Relaxed point defects in U4Zr4P7 (R3m)

Each is one defect in a periodic cell, named by the atoms that it adds and removes. Nearby atoms may have rearranged, and its site needn't be the most stable one. Unless it was free, the lattice is the bulk crystal's, which may come from another functional.

One interstitial He atom (HeP28U16Zr16, net moment 0.4 μB), relaxed in r2SCAN with the lattice free:
61
Lattice="3.7967 6.576 -0.0002 -3.7966 6.576 0 0.0009 -17.5354 25.7321" pbc="T T T"
U -0.029 6.606 0.006
U -1.891 9.831 0.006
U 1.833 9.831 0.006
P -0.029 2.165 1.709
P -1.94 5.476 1.709
P 1.883 5.476 1.709
P -0.029 8.756 1.721
Zr -0.029 4.372 3.22
Zr -1.884 7.685 3.196
Zr 1.826 7.685 3.196
Zr -0.029 10.898 3.196
P -1.929 3.275 4.728
P 1.872 3.275 4.728
P -0.029 6.566 4.728
U -1.886 -1.084 6.401
U 1.829 -1.084 6.401
U -0.029 2.133 6.401
U 3.768 2.18 6.426
P -0.028 -2.222 8.144
P -1.943 1.094 8.144
P 1.886 1.094 8.144
P -0.028 4.372 8.077
Zr -0.028 -0.012 9.641
Zr -1.861 3.314 9.599
Zr 1.804 3.314 9.599
Zr -0.028 6.488 9.599
P -1.929 -1.109 11.145
P 1.872 -1.109 11.145
P -0.028 2.183 11.145
U -1.885 -5.467 12.819
U 1.828 -5.467 12.819
U -0.028 -2.252 12.819
U 3.768 -2.204 12.845
P -0.028 -0.012 14.496
P -0.028 -6.606 14.562
P -1.942 -3.291 14.562
P 1.886 -3.291 14.562
Zr -1.86 -1.069 16.016
Zr 1.804 -1.069 16.016
Zr -0.028 2.104 16.016
Zr -0.028 -4.396 16.059
P -1.93 -5.494 17.563
P 1.874 -5.494 17.563
P -0.028 -2.199 17.563
U -1.881 -9.849 19.236
U 1.824 -9.849 19.236
U -0.028 -6.64 19.236
U 3.769 -6.588 19.272
P -0.028 -4.396 20.911
P -0.028 -10.987 20.986
P -1.94 -7.676 20.986
P 1.883 -7.676 20.986
Zr -1.84 -5.442 22.423
Zr 1.784 -5.442 22.423
Zr -0.028 -2.303 22.423
Zr -0.028 -8.779 22.491
P -1.931 -9.878 24.001
P 1.875 -9.878 24.001
P -0.028 -6.582 24.001
He -0.028 -13.163 24.928
U 3.769 -10.971 25.714
